Relaxed surfaces of Cu3AsSe3S (Cm)

Miller indices refer to the conventional cell with roughly a = 7.8 Å, b = 7.8 Å, c = 6.7 Å, beta = 125.3°. A slab's termination, or an adsorbate's site, needn't be the most stable one. Unless it was free, the lattice is the bulk crystal's, which may come from another functional.

A (20-1) slab (3 As, 9 Cu, 3 S and 9 Se atoms), relaxed in RPBE with the first 12 atoms held:
24
Lattice="6.8609 0 0 -2.2272 6.4893 0 0 0 24.1265" pbc="T T F"
Se -0.066 2.402 5.811
Se 2.34 5.772 5.811
As -2.16 6.442 5.766
Cu 2.03 3.449 6.41
Cu 3.416 0.126 7.78
Cu 5.623 3.217 7.78
S 3.469 2.422 7.86
Se -1.118 5.697 7.902
Se -0.077 2.455 9.847
As 2.287 3.266 9.788
Se 2.286 5.765 9.847
Cu -2.214 6.48 9.932
Se 3.446 2.438 11.849
Cu -1.131 3.384 11.836
S -1.11 5.692 11.802
Cu 1.066 6.461 11.836
As 6.835 0.019 13.733
Se 0.067 2.552 13.811
Se 2.242 5.597 13.811
Cu 2.445 3.153 14.082
Cu 3.104 0.335 15.302
Cu 5.324 3.445 15.302
Se -1.158 5.726 15.754
S 3.515 2.389 15.89

A (20-1) slab with H added as an adsorbate (3 As, 9 Cu, 1 H, 3 S and 9 Se atoms), relaxed in RPBE with the first 12 atoms held:
25
Lattice="6.8609 0 0 -2.2272 6.4893 0 0 0 24.1265" pbc="T T F"
Se -0.066 2.402 5.811
Se 2.34 5.772 5.811
As -2.16 6.442 5.766
Cu 2.03 3.449 6.41
Cu 3.416 0.126 7.78
Cu 5.623 3.217 7.78
S 3.469 2.422 7.86
Se -1.118 5.697 7.902
Se -0.077 2.455 9.847
As 2.287 3.266 9.788
Se 2.286 5.765 9.847
Cu -2.214 6.48 9.932
Se 3.504 2.397 11.792
Cu -1.122 3.419 11.846
S -1.132 5.707 11.83
Cu 1.036 6.441 11.846
As 6.827 0.024 13.788
Se 0.087 2.551 13.801
Se 2.25 5.579 13.801
Cu 2.452 3.148 13.919
Cu 3.086 0.203 15.332
Cu 5.444 3.505 15.332
S 3.584 2.34 15.794
Se -1.242 5.786 15.894
H 2.825 2.882 16.781

A (20-1) slab with H added as an adsorbate (3 As, 9 Cu, 1 H, 3 S and 9 Se atoms), relaxed in RPBE with the first 12 atoms held:
25
Lattice="6.8609 0 0 -2.2272 6.4893 0 0 0 24.1265" pbc="T T F"
S 3.519 2.387 5.756
Se -1.15 5.72 5.86
Cu 3.116 0.322 6.313
Cu 5.341 3.437 6.313
Cu 2.447 3.151 7.563
Se 0.069 2.547 7.824
Se 2.247 5.598 7.824
As 6.84 0.015 7.883
Se 3.468 2.422 9.788
Cu -1.144 3.393 9.794
S -1.108 5.69 9.815
Cu 1.053 6.47 9.794
Se 0.038 2.451 11.744
Se 2.328 5.658 11.744
Cu -2.157 6.439 11.73
As 2.402 3.184 11.886
Se -0.913 5.551 13.706
Cu -0.794 3.089 13.992
Cu 1.455 6.237 13.992
S 4.059 2.001 14.59
Cu 2.344 3.225 15.396
H 4.484 1.697 15.843
As -1.775 6.166 15.928
Se 0.333 2.159 15.972
Se 2.7 5.473 15.972

A (221) slab (5 As, 15 Cu, 5 S and 15 Se atoms), relaxed in RPBE with the first 8 atoms held:
40
Lattice="5.6253 0 0 0.0957 15.8207 0 0 0 22.2731" pbc="T T F"
Cu 2.884 9.882 11.041
S 1.33 0.017 11.146
Cu 2.69 1.868 11.143
Se 1.396 3.938 11.092
Se 1.388 11.809 11.132
As 2.793 13.875 11.123
Cu 2.847 5.93 11.233
Se 1.397 7.941 11.188
As 2.882 2.054 7.036
Se 1.275 0.21 7.072
Se 1.538 11.923 7.061
S 1.422 3.81 7.193
Se 1.294 7.913 7.153
Cu 2.439 14 7.641
Cu 2.314 5.794 7.667
Cu 2.49 9.917 7.81
Cu 0.05 3.885 9.017
Cu 0.12 11.791 8.969
As 5.557 7.935 9.144
Se 4.321 13.844 9.108
Cu 0.06 0.074 9.199
Se 4.141 1.997 9.218
Se 4.184 5.821 9.153
S 4.263 9.982 9.169
Se 4.178 1.841 13.131
As 5.51 4.012 13.101
S 4.241 6.027 13.087
Se 4.187 9.847 13.078
Cu 5.629 7.88 13.248
Cu 5.687 11.772 13.199
Se 4.316 13.848 13.162
Cu 0.3 15.778 13.213
Cu 2.475 6.035 14.443
Cu 2.288 1.947 14.563
Cu 2.424 13.62 14.623
Se 1.241 4.054 15.09
S 1.419 11.666 15.059
Se 1.405 8.005 15.22
As 2.901 9.944 15.232
Se 1.57 15.7 15.235

A (221) slab with H added as an adsorbate (10 As, 30 Cu, 1 H, 10 S and 30 Se atoms), relaxed in RPBE with the first 48 atoms held:
81
Lattice="11.2506 0 0 0.0957 15.8207 0 0 0 22.2731" pbc="T T F"
Se 1.405 8.005 5.803
Se 7.031 8.005 5.803
As 2.901 9.944 5.791
As 8.526 9.944 5.791
Se 1.57 15.7 5.788
Se 7.195 15.7 5.788
Se 1.241 4.054 5.933
Se 6.866 4.054 5.933
S 1.419 11.666 5.964
S 7.044 11.666 5.964
Cu 2.424 13.62 6.4
Cu 8.049 13.62 6.4
Cu 2.288 1.947 6.46
Cu 7.914 1.947 6.46
Cu 2.475 6.035 6.58
Cu 8.101 6.035 6.58
Cu 5.629 7.88 7.775
Cu 11.254 7.88 7.775
Cu 5.687 11.772 7.824
Cu 11.312 11.772 7.824
Cu 0.3 15.778 7.81
Cu 5.925 15.778 7.81
Se 4.178 1.841 7.892
Se 9.804 1.841 7.892
As 5.51 4.012 7.922
As 11.136 4.012 7.922
S 4.241 6.027 7.936
S 9.867 6.027 7.936
Se 4.187 9.847 7.945
Se 9.812 9.847 7.945
Se 4.316 13.848 7.862
Se 9.941 13.848 7.862
Cu 2.847 5.93 9.791
Cu 8.472 5.93 9.791
Se 1.397 7.941 9.836
Se 7.023 7.941 9.836
S 1.33 0.017 9.877
S 6.956 0.017 9.877
Cu 2.69 1.868 9.88
Cu 8.315 1.868 9.88
Se 1.396 3.938 9.931
Se 7.021 3.938 9.931
Se 1.388 11.809 9.891
Se 7.013 11.809 9.891
As 2.793 13.875 9.9
As 8.418 13.875 9.9
Cu 2.884 9.882 9.983
Cu 8.509 9.882 9.983
Cu 0.081 0.08 11.839
Cu 5.692 0.097 11.827
Se 4.125 1.997 11.817
Se 9.767 2 11.807
S 4.33 9.944 11.82
Se 4.176 5.814 11.868
Se 9.812 5.831 11.87
As 5.576 7.913 11.877
As 11.183 7.934 11.891
S 9.855 9.968 11.87
Cu 11.239 11.804 11.931
Se 4.336 13.845 11.888
Se 9.91 13.88 11.93
Cu 0.052 3.889 12.006
Cu 5.669 3.88 12.005
Cu 5.78 11.788 12.079
Cu 2.591 9.724 13.19
Cu 8.091 9.917 13.243
Cu 2.322 5.8 13.361
Cu 7.947 5.793 13.363
Cu 8.022 14.004 13.4
Cu 2.513 14.146 13.37
S 1.412 3.824 13.839
S 7.044 3.814 13.83
Se 1.645 11.901 13.779
Se 1.256 7.891 13.923
Se 6.915 7.902 13.887
Se 1.225 0.226 14.011
Se 6.884 0.226 13.96
As 2.857 2.058 14.002
As 8.507 2.06 13.988
Se 7.154 11.921 14.011
H 0.749 11.759 14.958

A (221) slab with H added as an adsorbate (10 As, 30 Cu, 1 H, 10 S and 30 Se atoms), relaxed in RPBE with the first 48 atoms held:
81
Lattice="11.2506 0 0 0.0957 15.8207 0 0 0 22.2731" pbc="T T F"
Se 1.275 0.21 5.822
Se 6.9 0.21 5.822
As 2.882 2.054 5.786
As 8.508 2.054 5.786
Se 1.538 11.923 5.811
Se 7.163 11.923 5.811
S 1.422 3.81 5.943
S 7.047 3.81 5.943
Se 1.294 7.913 5.903
Se 6.92 7.913 5.903
Cu 2.314 5.794 6.417
Cu 7.939 5.794 6.417
Cu 2.439 14 6.391
Cu 8.064 14 6.391
Cu 2.49 9.917 6.56
Cu 8.115 9.917 6.56
Cu 0.12 11.791 7.719
Cu 5.745 11.791 7.719
Cu 0.05 3.885 7.767
Cu 5.675 3.885 7.767
Cu 0.06 0.074 7.949
Cu 5.685 0.074 7.949
Se 4.184 5.821 7.903
Se 9.809 5.821 7.903
As 5.557 7.935 7.894
As 11.182 7.935 7.894
S 4.263 9.982 7.919
S 9.888 9.982 7.919
Se 4.321 13.844 7.858
Se 9.946 13.844 7.858
Se 4.141 1.997 7.968
Se 9.766 1.997 7.968
Se 1.396 3.938 9.842
Se 7.021 3.938 9.842
Cu 2.884 9.882 9.791
Cu 8.509 9.882 9.791
S 1.33 0.017 9.896
S 6.956 0.017 9.896
Cu 2.69 1.868 9.893
Cu 8.315 1.868 9.893
Se 1.397 7.941 9.938
Se 7.023 7.941 9.938
Se 1.388 11.809 9.882
Se 7.013 11.809 9.882
As 2.793 13.875 9.873
As 8.418 13.875 9.873
Cu 2.847 5.93 9.983
Cu 8.472 5.93 9.983
Se 4.238 1.852 11.844
As 5.525 4.02 11.849
S 4.233 6.033 11.837
S 9.865 6.019 11.835
Se 9.818 9.85 11.825
Se 4.164 9.855 11.841
Se 9.785 1.851 11.893
As 11.137 4.016 11.865
Se 9.925 13.825 11.923
Se 4.302 13.864 11.893
Cu 0.2 15.779 11.867
Cu 5.613 7.892 11.995
Cu 11.25 7.877 11.996
Cu 0.084 11.775 11.967
Cu 5.682 11.764 11.951
Cu 5.981 15.778 11.994
Cu 2.483 6.011 13.202
Cu 8.106 6.033 13.203
Cu 7.897 1.937 13.336
Cu 2.39 2.134 13.284
Cu 2.458 13.479 13.349
Cu 8.028 13.616 13.382
Se 6.87 4.055 13.849
S 7.031 11.66 13.811
Se 1.184 4.082 13.902
S 1.346 11.646 13.896
Se 1.674 15.736 13.88
Se 1.393 7.981 13.975
Se 7.028 8.004 13.963
As 2.865 9.936 13.995
As 8.523 9.943 13.974
Se 7.195 15.692 14.036
H 0.492 0.005 14.895

A (22-3) slab (5 As, 15 Cu, 5 S and 15 Se atoms), relaxed in RPBE with the first 8 atoms held:
40
Lattice="5.6253 0 0 -0.009 15.8825 0 0 0 22.1915" pbc="T T F"
As 2.697 1.901 11.025
Se 4.149 3.952 11.026
S 4.126 11.852 11.041
Se 4.113 7.867 11.114
Cu 2.795 9.953 11.059
Cu 2.805 13.731 11.064
Se 4.165 15.768 11.075
Cu 2.664 5.894 11.166
Se 4.04 3.783 6.981
Se 4.17 11.967 7.035
As 2.588 13.83 6.969
Se 4.16 15.693 7.011
S 4.268 7.894 7.257
Cu 3.271 5.883 7.626
Cu 3.234 9.878 7.621
Cu 3.01 1.785 7.676
Cu 5.46 3.751 8.896
Se 1.333 9.986 9.045
Cu 5.559 15.848 9.026
S 1.264 1.899 9.093
Se 1.356 5.741 9.058
As 5.59 7.868 9.089
Cu 5.424 11.923 9.113
Se 1.347 13.828 9.146
S 1.345 5.873 13.006
Se 1.293 9.719 13.014
As 5.531 11.82 12.99
Se 1.29 13.947 13.026
Se 1.224 1.946 13.088
Cu 5.52 4.066 13.084
Cu 5.53 7.664 13.122
Cu 5.323 15.86 13.269
Cu 3.105 9.781 14.518
Cu 3.167 13.931 14.509
Cu 3.121 1.983 14.558
S 3.953 0.018 15.041
Se 4.22 11.832 15.019
Se 4.115 4.065 15.098
As 2.474 5.868 15.099
Se 4.079 7.711 15.078

A (22-3) slab with H added as an adsorbate (10 As, 30 Cu, 1 H, 10 S and 30 Se atoms), relaxed in RPBE with the first 48 atoms held:
81
Lattice="11.2506 0 0 -0.009 15.8825 0 0 0 22.1915" pbc="T T F"
Se 4.04 3.783 5.731
Se 9.666 3.783 5.731
As 2.588 13.83 5.719
As 8.213 13.83 5.719
Se 4.17 11.967 5.785
Se 9.796 11.967 5.785
Se 4.16 15.693 5.761
Se 9.786 15.693 5.761
S 4.268 7.894 6.007
S 9.894 7.894 6.007
Cu 3.01 1.785 6.426
Cu 8.636 1.785 6.426
Cu 3.271 5.883 6.376
Cu 8.896 5.883 6.376
Cu 3.234 9.878 6.371
Cu 8.859 9.878 6.371
Cu 5.46 3.751 7.646
Cu 11.085 3.751 7.646
S 1.264 1.899 7.843
S 6.89 1.899 7.843
Se 1.356 5.741 7.808
Se 6.981 5.741 7.808
As 5.59 7.868 7.839
As 11.216 7.868 7.839
Se 1.333 9.986 7.795
Se 6.958 9.986 7.795
Cu 5.559 15.848 7.776
Cu 11.184 15.848 7.776
Cu 5.424 11.923 7.863
Cu 11.049 11.923 7.863
Se 1.347 13.828 7.896
Se 6.972 13.828 7.896
As 2.697 1.901 9.775
As 8.323 1.901 9.775
Se 4.149 3.952 9.776
Se 9.774 3.952 9.776
Cu 2.795 9.953 9.809
Cu 8.42 9.953 9.809
S 4.126 11.852 9.791
S 9.751 11.852 9.791
Cu 2.805 13.731 9.814
Cu 8.431 13.731 9.814
Se 4.165 15.768 9.825
Se 9.79 15.768 9.825
Cu 2.664 5.894 9.916
Cu 8.289 5.894 9.916
Se 4.113 7.867 9.864
Se 9.738 7.867 9.864
As 11.143 11.805 11.733
Se 1.212 13.939 11.723
Se 1.214 1.93 11.811
Cu 5.506 4.067 11.844
Cu 11.146 4.078 11.836
S 1.363 5.865 11.768
S 6.969 5.877 11.757
Se 1.305 9.713 11.761
Se 6.914 9.726 11.763
As 5.53 11.819 11.756
Se 6.953 13.927 11.796
Se 6.884 1.979 11.854
Cu 5.525 7.664 11.876
Cu 11.17 7.656 11.868
Cu 5.463 15.86 11.894
Cu 10.89 15.865 12.053
Cu 3.066 13.8 13.201
Cu 8.784 1.992 13.326
Cu 3.074 2.077 13.287
Cu 3.103 9.795 13.276
Cu 8.725 9.776 13.268
Cu 8.826 13.934 13.293
S 3.919 15.872 13.667
As 8.102 5.874 13.847
Se 4.083 7.72 13.836
Se 9.712 7.713 13.824
Se 4.256 11.827 13.816
Se 9.849 11.819 13.776
S 9.577 0.024 13.858
Se 4.166 4.062 13.905
Se 9.758 4.081 13.855
As 2.501 5.857 13.862
H 4.715 15.795 14.764

A (22-3) slab with H added as an adsorbate (10 As, 30 Cu, 1 H, 10 S and 30 Se atoms), relaxed in RPBE with the first 48 atoms held:
81
Lattice="11.2506 0 0 -0.009 15.8825 0 0 0 22.1915" pbc="T T F"
Se 4.115 4.065 5.844
Se 9.74 4.065 5.844
As 2.474 5.868 5.842
As 8.099 5.868 5.842
S 3.953 0.018 5.901
S 9.578 0.018 5.901
Se 4.079 7.711 5.863
Se 9.704 7.711 5.863
Se 4.22 11.832 5.922
Se 9.845 11.832 5.922
Cu 3.121 1.983 6.384
Cu 8.747 1.983 6.384
Cu 3.105 9.781 6.423
Cu 8.73 9.781 6.423
Cu 3.167 13.931 6.433
Cu 8.792 13.931 6.433
Cu 5.323 15.86 7.672
Cu 10.948 15.86 7.672
Cu 5.53 7.664 7.819
Cu 11.155 7.664 7.819
Se 1.224 1.946 7.853
Se 6.85 1.946 7.853
Cu 5.52 4.066 7.857
Cu 11.145 4.066 7.857
S 1.345 5.873 7.935
S 6.97 5.873 7.935
Se 1.293 9.719 7.927
Se 6.919 9.719 7.927
Se 1.29 13.947 7.915
Se 6.915 13.947 7.915
As 5.531 11.82 7.952
As 11.156 11.82 7.952
Cu 2.664 5.894 9.775
Cu 8.289 5.894 9.775
Se 4.113 7.867 9.828
Se 9.738 7.867 9.828
As 2.697 1.901 9.916
As 8.323 1.901 9.916
Se 4.149 3.952 9.916
Se 9.774 3.952 9.916
Cu 2.795 9.953 9.882
Cu 8.42 9.953 9.882
S 4.126 11.852 9.901
S 9.751 11.852 9.901
Cu 2.805 13.731 9.878
Cu 8.431 13.731 9.878
Se 4.165 15.768 9.867
Se 9.79 15.768 9.867
S 1.252 1.903 11.838
Se 1.275 5.771 11.839
Cu 5.421 11.92 11.828
Cu 11.048 11.93 11.829
Se 1.359 13.825 11.806
Se 6.971 13.824 11.798
S 6.919 1.867 11.867
Cu 5.585 3.749 11.928
Se 7.006 5.757 11.895
As 5.588 7.87 11.871
As 11.193 7.888 11.851
Se 1.334 9.994 11.891
Se 6.955 9.977 11.895
Cu 5.542 15.843 11.928
Cu 11.181 15.831 11.922
Cu 11.043 3.742 12.081
Cu 2.949 1.629 13.262
Cu 8.667 1.778 13.287
Cu 8.917 5.88 13.342
Cu 3.146 6.065 13.28
Cu 3.216 9.854 13.32
Cu 8.849 9.877 13.328
S 9.891 7.9 13.698
Se 3.936 3.818 13.787
S 4.326 7.919 13.754
Se 4.172 11.943 13.908
Se 9.795 11.963 13.909
Se 9.794 15.673 13.941
Se 9.661 3.779 14.015
As 2.601 13.808 13.986
As 8.208 13.82 13.976
Se 4.196 15.667 13.985
H 4.827 3.844 14.978

A (20-1) slab with CO added as an adsorbate (3 As, 1 C, 9 Cu, 1 O, 3 S and 9 Se atoms), relaxed in RPBE with the first 12 atoms held:
26
Lattice="6.8609 0 0 -2.2272 6.4893 0 0 0 24.1265" pbc="T T F"
S 3.519 2.387 5.756
Se -1.15 5.72 5.86
Cu 3.116 0.322 6.313
Cu 5.341 3.437 6.313
Cu 2.447 3.151 7.563
Se 0.069 2.547 7.824
Se 2.247 5.598 7.824
As 6.84 0.015 7.883
Se 3.468 2.422 9.788
Cu -1.144 3.393 9.794
S -1.108 5.69 9.815
Cu 1.053 6.47 9.794
Cu 6.859 0.002 11.68
Se -0.085 2.458 11.78
As 2.292 3.262 11.827
Se 2.282 5.771 11.78
S 3.427 2.452 13.73
Se -1.144 5.716 13.732
Cu 3.366 0.157 13.792
Cu 5.578 3.256 13.793
Se -0.081 2.431 15.734
Cu 2.307 3.256 15.694
Se 2.31 5.781 15.734
As 6.856 0.007 15.854
C 3.09 2.691 17.308
O 3.402 2.459 18.387

A (20-1) slab with CO added as an adsorbate (3 As, 1 C, 9 Cu, 1 O, 3 S and 9 Se atoms), relaxed in RPBE with the first 12 atoms held:
26
Lattice="6.8609 0 0 -2.2272 6.4893 0 0 0 24.1265" pbc="T T F"
Se -0.066 2.402 5.811
Se 2.34 5.772 5.811
As -2.16 6.442 5.766
Cu 2.03 3.449 6.41
Cu 3.416 0.126 7.78
Cu 5.623 3.217 7.78
S 3.469 2.422 7.86
Se -1.118 5.697 7.902
Se -0.077 2.455 9.847
As 2.287 3.266 9.788
Se 2.286 5.765 9.847
Cu -2.214 6.48 9.932
Se 3.446 2.44 11.846
Cu -1.141 3.376 11.843
S -1.105 5.691 11.805
Cu 1.072 6.461 11.844
As 4.625 6.484 13.745
Se 0.009 2.524 13.831
Se 2.237 5.621 13.827
Cu 2.374 3.161 13.985
Cu 3.117 0.423 15.306
S 3.568 2.502 15.743
Se -1.105 5.721 15.739
Cu 5.698 3.206 15.946
C -0.229 2.81 17.519
O 0.258 2.541 18.523

A (221) slab with CO added as an adsorbate (10 As, 1 C, 30 Cu, 1 O, 10 S and 30 Se atoms), relaxed in RPBE with the first 48 atoms held:
82
Lattice="11.2506 0 0 0.0957 15.8207 0 0 0 22.2731" pbc="T T F"
Se 1.405 8.005 5.803
Se 7.031 8.005 5.803
As 2.901 9.944 5.791
As 8.526 9.944 5.791
Se 1.57 15.7 5.788
Se 7.195 15.7 5.788
Se 1.241 4.054 5.933
Se 6.866 4.054 5.933
S 1.419 11.666 5.964
S 7.044 11.666 5.964
Cu 2.424 13.62 6.4
Cu 8.049 13.62 6.4
Cu 2.288 1.947 6.46
Cu 7.914 1.947 6.46
Cu 2.475 6.035 6.58
Cu 8.101 6.035 6.58
Cu 5.629 7.88 7.775
Cu 11.254 7.88 7.775
Cu 5.687 11.772 7.824
Cu 11.312 11.772 7.824
Cu 0.3 15.778 7.81
Cu 5.925 15.778 7.81
Se 4.178 1.841 7.892
Se 9.804 1.841 7.892
As 5.51 4.012 7.922
As 11.136 4.012 7.922
S 4.241 6.027 7.936
S 9.867 6.027 7.936
Se 4.187 9.847 7.945
Se 9.812 9.847 7.945
Se 4.316 13.848 7.862
Se 9.941 13.848 7.862
Cu 2.847 5.93 9.791
Cu 8.472 5.93 9.791
Se 1.397 7.941 9.836
Se 7.023 7.941 9.836
S 1.33 0.017 9.877
S 6.956 0.017 9.877
Cu 2.69 1.868 9.88
Cu 8.315 1.868 9.88
Se 1.396 3.938 9.931
Se 7.021 3.938 9.931
Se 1.388 11.809 9.891
Se 7.013 11.809 9.891
As 2.793 13.875 9.9
As 8.418 13.875 9.9
Cu 2.884 9.882 9.983
Cu 8.509 9.882 9.983
Cu 0.06 0.074 11.823
Cu 5.684 0.08 11.822
Se 4.151 2.002 11.798
Se 9.76 1.993 11.806
Se 9.818 5.828 11.874
Se 4.135 5.864 11.903
As 5.554 7.93 11.879
As 11.204 7.92 11.887
S 4.258 9.984 11.859
S 9.896 9.965 11.853
Se 9.946 13.841 11.912
Se 4.317 13.851 11.918
Cu 0.046 3.87 11.967
Cu 5.64 3.936 11.979
Cu 0.114 11.788 12.049
Cu 5.738 11.798 12.054
Cu 2.478 9.92 13.206
Cu 8.121 9.925 13.21
Cu 7.944 5.797 13.353
Cu 2.43 14.024 13.381
Cu 8.068 14.005 13.378
S 1.484 3.885 13.734
S 7.026 3.821 13.803
Se 1.279 7.927 13.878
Se 6.928 7.917 13.867
Se 1.27 0.24 13.95
Se 6.89 0.207 13.954
As 2.866 2.099 13.976
As 8.486 2.065 13.979
Cu 2.741 5.837 13.98
Se 1.538 11.939 13.952
Se 7.16 11.926 13.96
C 3.638 5.996 15.611
O 4.128 6.035 16.647

A (221) slab with CO added as an adsorbate (10 As, 1 C, 30 Cu, 1 O, 10 S and 30 Se atoms), relaxed in RPBE with the first 48 atoms held:
82
Lattice="11.2506 0 0 0.0957 15.8207 0 0 0 22.2731" pbc="T T F"
Se 1.275 0.21 5.822
Se 6.9 0.21 5.822
As 2.882 2.054 5.786
As 8.508 2.054 5.786
Se 1.538 11.923 5.811
Se 7.163 11.923 5.811
S 1.422 3.81 5.943
S 7.047 3.81 5.943
Se 1.294 7.913 5.903
Se 6.92 7.913 5.903
Cu 2.314 5.794 6.417
Cu 7.939 5.794 6.417
Cu 2.439 14 6.391
Cu 8.064 14 6.391
Cu 2.49 9.917 6.56
Cu 8.115 9.917 6.56
Cu 0.12 11.791 7.719
Cu 5.745 11.791 7.719
Cu 0.05 3.885 7.767
Cu 5.675 3.885 7.767
Cu 0.06 0.074 7.949
Cu 5.685 0.074 7.949
Se 4.184 5.821 7.903
Se 9.809 5.821 7.903
As 5.557 7.935 7.894
As 11.182 7.935 7.894
S 4.263 9.982 7.919
S 9.888 9.982 7.919
Se 4.321 13.844 7.858
Se 9.946 13.844 7.858
Se 4.141 1.997 7.968
Se 9.766 1.997 7.968
Se 1.396 3.938 9.842
Se 7.021 3.938 9.842
Cu 2.884 9.882 9.791
Cu 8.509 9.882 9.791
S 1.33 0.017 9.896
S 6.956 0.017 9.896
Cu 2.69 1.868 9.893
Cu 8.315 1.868 9.893
Se 1.397 7.941 9.938
Se 7.023 7.941 9.938
Se 1.388 11.809 9.882
Se 7.013 11.809 9.882
As 2.793 13.875 9.873
As 8.418 13.875 9.873
Cu 2.847 5.93 9.983
Cu 8.472 5.93 9.983
S 9.87 6.019 11.844
Se 4.19 9.847 11.823
Se 9.804 9.861 11.829
Se 4.17 1.836 11.888
Se 9.811 1.859 11.878
As 5.496 4.017 11.851
As 11.162 4.022 11.861
S 4.165 5.987 11.89
Cu 11.234 7.895 11.942
Cu 5.688 11.771 11.947
Se 4.311 13.843 11.91
Se 9.937 13.853 11.91
Cu 5.575 7.832 11.965
Cu 11.317 11.781 11.951
Cu 0.293 15.778 11.959
Cu 5.919 15.774 11.963
Cu 8.1 6.024 13.193
Cu 2.272 1.921 13.307
Cu 7.912 1.936 13.3
Cu 2.419 13.597 13.369
Cu 8.047 13.615 13.369
Se 6.866 4.044 13.836
S 1.413 11.645 13.815
S 7.032 11.667 13.816
Se 1.234 4.019 13.858
Cu 2.894 5.955 13.87
Se 1.437 7.962 13.878
Se 7.008 7.995 13.929
As 2.883 9.907 13.976
As 8.506 9.935 13.972
Se 1.553 15.673 13.985
Se 7.185 15.696 13.987
C 3.743 5.794 15.532
O 4.154 5.774 16.603

A (221) slab (10 As, 30 Cu, 10 S and 30 Se atoms), relaxed in RPBE with the first 48 atoms held:
80
Lattice="11.2506 0 0 0.0957 15.8207 0 0 0 22.2731" pbc="T T F"
Se 1.405 8.005 5.803
Se 7.031 8.005 5.803
As 2.901 9.944 5.791
As 8.526 9.944 5.791
Se 1.57 15.7 5.788
Se 7.195 15.7 5.788
Se 1.241 4.054 5.933
Se 6.866 4.054 5.933
S 1.419 11.666 5.964
S 7.044 11.666 5.964
Cu 2.424 13.62 6.4
Cu 8.049 13.62 6.4
Cu 2.288 1.947 6.46
Cu 7.914 1.947 6.46
Cu 2.475 6.035 6.58
Cu 8.101 6.035 6.58
Cu 5.629 7.88 7.775
Cu 11.254 7.88 7.775
Cu 5.687 11.772 7.824
Cu 11.312 11.772 7.824
Cu 0.3 15.778 7.81
Cu 5.925 15.778 7.81
Se 4.178 1.841 7.892
Se 9.804 1.841 7.892
As 5.51 4.012 7.922
As 11.136 4.012 7.922
S 4.241 6.027 7.936
S 9.867 6.027 7.936
Se 4.187 9.847 7.945
Se 9.812 9.847 7.945
Se 4.316 13.848 7.862
Se 9.941 13.848 7.862
Cu 2.847 5.93 9.791
Cu 8.472 5.93 9.791
Se 1.397 7.941 9.836
Se 7.023 7.941 9.836
S 1.33 0.017 9.877
S 6.956 0.017 9.877
Cu 2.69 1.868 9.88
Cu 8.315 1.868 9.88
Se 1.396 3.938 9.931
Se 7.021 3.938 9.931
Se 1.388 11.809 9.891
Se 7.013 11.809 9.891
As 2.793 13.875 9.9
As 8.418 13.875 9.9
Cu 2.884 9.882 9.983
Cu 8.509 9.882 9.983
Cu 0.06 0.076 11.825
Cu 5.685 0.075 11.826
Se 4.141 1.997 11.806
Se 9.765 1.996 11.806
Se 4.185 5.824 11.87
Se 9.81 5.822 11.87
As 5.561 7.936 11.882
As 11.184 7.935 11.881
S 4.262 9.978 11.856
S 9.888 9.98 11.856
Se 4.322 13.844 11.914
Se 9.947 13.844 11.915
Cu 0.049 3.883 12.004
Cu 5.675 3.886 12.004
Cu 0.118 11.792 12.053
Cu 5.743 11.791 12.053
Cu 2.49 9.92 13.216
Cu 8.116 9.92 13.215
Cu 2.315 5.791 13.357
Cu 7.941 5.793 13.358
Cu 2.444 13.994 13.381
Cu 8.068 13.995 13.383
S 1.42 3.808 13.831
S 7.045 3.809 13.831
Se 1.296 7.912 13.871
Se 6.922 7.913 13.874
Se 1.276 0.204 13.951
Se 6.9 0.205 13.952
As 2.883 2.051 13.988
As 8.506 2.052 13.988
Se 1.529 11.921 13.967
Se 7.155 11.922 13.966

A (22-3) slab with CO added as an adsorbate (10 As, 1 C, 30 Cu, 1 O, 10 S and 30 Se atoms), relaxed in RPBE with the first 48 atoms held:
82
Lattice="11.2506 0 0 -0.009 15.8825 0 0 0 22.1915" pbc="T T F"
Se 4.04 3.783 5.731
Se 9.666 3.783 5.731
As 2.588 13.83 5.719
As 8.213 13.83 5.719
Se 4.17 11.967 5.785
Se 9.796 11.967 5.785
Se 4.16 15.693 5.761
Se 9.786 15.693 5.761
S 4.268 7.894 6.007
S 9.894 7.894 6.007
Cu 3.01 1.785 6.426
Cu 8.636 1.785 6.426
Cu 3.271 5.883 6.376
Cu 8.896 5.883 6.376
Cu 3.234 9.878 6.371
Cu 8.859 9.878 6.371
Cu 5.46 3.751 7.646
Cu 11.085 3.751 7.646
S 1.264 1.899 7.843
S 6.89 1.899 7.843
Se 1.356 5.741 7.808
Se 6.981 5.741 7.808
As 5.59 7.868 7.839
As 11.216 7.868 7.839
Se 1.333 9.986 7.795
Se 6.958 9.986 7.795
Cu 5.559 15.848 7.776
Cu 11.184 15.848 7.776
Cu 5.424 11.923 7.863
Cu 11.049 11.923 7.863
Se 1.347 13.828 7.896
Se 6.972 13.828 7.896
As 2.697 1.901 9.775
As 8.323 1.901 9.775
Se 4.149 3.952 9.776
Se 9.774 3.952 9.776
Cu 2.795 9.953 9.809
Cu 8.42 9.953 9.809
S 4.126 11.852 9.791
S 9.751 11.852 9.791
Cu 2.805 13.731 9.814
Cu 8.431 13.731 9.814
Se 4.165 15.768 9.825
Se 9.79 15.768 9.825
Cu 2.664 5.894 9.916
Cu 8.289 5.894 9.916
Se 4.113 7.867 9.864
Se 9.738 7.867 9.864
As 5.505 11.804 11.747
As 11.161 11.813 11.741
Se 1.224 1.95 11.84
Se 6.849 1.943 11.836
Cu 5.519 4.065 11.835
Cu 11.147 4.071 11.83
S 1.336 5.88 11.751
S 6.976 5.869 11.76
Cu 5.533 7.65 11.836
Cu 11.203 7.729 11.845
Se 6.909 9.723 11.765
Se 1.367 9.767 11.812
Se 1.29 13.947 11.78
Se 6.903 13.932 11.773
Cu 5.326 15.855 12.017
Cu 10.95 15.861 12.02
Cu 3.179 13.932 13.249
Cu 8.785 13.94 13.248
Cu 3.127 1.998 13.305
Cu 8.743 1.986 13.307
Cu 8.727 9.784 13.26
Se 4.015 7.778 13.727
S 3.951 0.028 13.784
S 9.58 0.021 13.792
Se 4.117 4.085 13.848
Se 9.748 4.065 13.849
As 2.485 5.9 13.842
As 8.118 5.88 13.845
Se 9.726 7.722 13.798
Se 4.218 11.834 13.772
Se 9.833 11.837 13.764
Cu 2.678 9.851 13.899
C 1.797 9.997 15.536
O 1.316 10.041 16.577
